Relaxed structures from a DFT study of the aqueous cleavage of the Hf-O bond of Hf(OH)3-OTi(OH)3 (a cluster model of doped or mixed HfO2) by HF2⁻; 3 further explicit waters

They can include metastable forms and fragments. Learned potentials proposed many of the starting structures.

The reactants' complex (2 F, 13 H, 1 Hf, 10 O and 1 Ti atoms, charge -1, singlet), relaxed in B3LYP-D4 in a continuum of water:
27
pbc="F F F"
O -1.046 -2.523 1.281
Ti -0.921 -2.315 -0.516
O -2.105 -3.509 -1.295
O 0.777 -2.647 -1.071
O -1.322 -0.621 -0.958
Hf -0.622 1.234 -0.758
O 0.422 1.317 -2.473
O -1.801 2.79 -1.216
O 1.121 1.342 0.427
F -1.245 -0.496 2.863
F 3.267 0.645 -0.323
O -1.691 1.301 1.215
O 1.107 0.602 2.985
O 2.248 -0.765 -2.296
H -1.121 -1.756 1.923
H -2.056 -3.733 -2.237
H 1.339 -1.964 -1.543
H 0.735 2.079 -2.978
H -2.563 3.064 -0.687
H 1.087 1.132 1.406
H 2.115 1.036 0.07
H -1.786 2.141 1.689
H -1.541 0.565 1.915
H 1.066 1.328 3.626
H 0.219 0.151 3.039
H 2.744 -0.315 -1.562
H 1.574 -0.083 -2.524

The products' complex (2 F, 13 H, 1 Hf, 10 O and 1 Ti atoms, charge -1, singlet), relaxed in B3LYP-D4 in a continuum of water:
27
pbc="F F F"
O -2.284 0.419 0.399
Ti -1.539 -0.486 1.889
O -0.732 -1.833 1.264
O -0.227 0.613 2.709
O -2.86 -0.941 3.112
Hf 0.602 -0.938 -2.36
O -0.95 -2.032 -1.657
O 1.781 -2.45 -3.009
O 1.356 -1.124 -0.226
F -0.197 -0.503 -4.142
F 2.107 0.413 -2.451
O 1.906 1.116 1.19
O 0.939 2.92 -0.611
O -0.543 0.872 -1.563
H -2.868 1.175 0.567
H 1.696 -0.306 0.222
H -0.538 1.375 3.222
H -1.145 -2.101 -0.704
H 1.55 -3.389 -2.995
H -3.07 -1.853 3.364
H 0.637 -1.459 0.384
H 1.158 0.966 1.836
H 2.711 1.215 1.719
H 1.359 2.378 0.102
H 0.405 3.582 -0.146
H -0.024 1.665 -1.262
H -1.227 0.706 -0.853

An intermediate (2 F, 13 H, 1 Hf, 10 O and 1 Ti atoms, charge -1, singlet), relaxed in B3LYP-D4 in a continuum of water:
27
pbc="F F F"
O 1.993 -0.033 -1.642
Ti 0.193 -0.218 -2.075
O -0.519 1.454 -2.292
O 0.022 -1.16 -3.666
O -0.599 -1.063 -0.767
Hf -1.057 -1.057 1.266
O 0.907 -1.506 1.774
O -2.906 -0.174 0.825
O 2.833 -2.02 0.006
F -1.523 -0.926 3.235
F -1.686 -2.956 1.173
O 2.114 1.647 0.506
O -2.273 2.139 -0.287
O -0.347 1.099 1.362
H 2.389 -0.776 -1.111
H -1.182 1.791 -1.641
H -0.263 -2.086 -3.688
H 1.293 -1.286 2.632
H -3.562 -0.051 1.524
H 3.679 -1.834 0.44
H 2.136 -1.844 0.704
H 2.127 1.119 -0.333
H 2.191 2.572 0.227
H -2.926 2.847 -0.185
H -2.685 1.3 0.077
H -0.937 1.708 0.861
H 0.588 1.314 1.075

An intermediate (2 F, 13 H, 1 Hf, 10 O and 1 Ti atoms, charge -1, singlet), relaxed in B3LYP-D4 in a continuum of water:
27
pbc="F F F"
O 0.55 2.946 -2.417
Ti 0.571 1.405 -1.406
O 0.884 -0.139 -2.403
O 1.893 1.563 -0.132
O -0.962 1.083 -0.64
Hf -2.138 -0.51 0.079
O -3.218 -0.681 -1.61
O -0.481 -1.825 -0.76
O -2.866 -2.199 0.922
F -3.306 0.77 1.082
F 1.031 -2.211 1.25
O -0.72 -0.442 1.867
O 0.626 1.867 2.304
O 3.059 -0.666 0.819
H -0.264 3.399 -2.685
H 1.665 -0.265 -2.963
H 2.359 0.743 0.2
H -3.156 -0.104 -2.383
H 0.061 -1.366 -1.449
H -2.56 -2.731 1.667
H 0.168 -2.077 -0.029
H 0.009 -1.125 1.765
H -0.266 0.423 2.052
H 0.043 2.642 2.304
H 1.093 1.897 1.434
H 3.621 -1.096 0.158
H 2.303 -1.302 0.977

An intermediate (2 F, 13 H, 1 Hf, 10 O and 1 Ti atoms, charge -1, singlet), relaxed in B3LYP-D4 in a continuum of water:
27
pbc="F F F"
O 0.621 -1.007 2.436
Ti -0.31 -1.902 1.066
O -1.289 -3.066 1.726
O 0.927 -2.667 -0.144
O -1.399 -0.632 0.075
Hf -0.877 0.537 -1.792
O 0.072 -1.114 -2.462
O -0.393 1.66 -3.397
O -1.677 2.685 1.902
F -2.731 0.059 -2.393
F -1.603 2.13 -0.701
O 0.897 1.648 1.908
O 2.904 -0.868 -0.618
O 0.98 0.996 -0.653
H 0.51 -1.251 3.367
H 0.941 1.309 0.302
H 1.005 -3.622 -0.288
H 0.42 -1.775 -1.835
H -0.714 2.549 -3.597
H -2.302 2.088 2.34
H 2.287 -1.631 -0.483
H -1.747 2.47 0.942
H 0.81 0.708 2.205
H 3.299 -1.011 -1.491
H -0.004 2.033 2.024
H -2.352 -0.659 0.256
H 1.727 0.334 -0.694
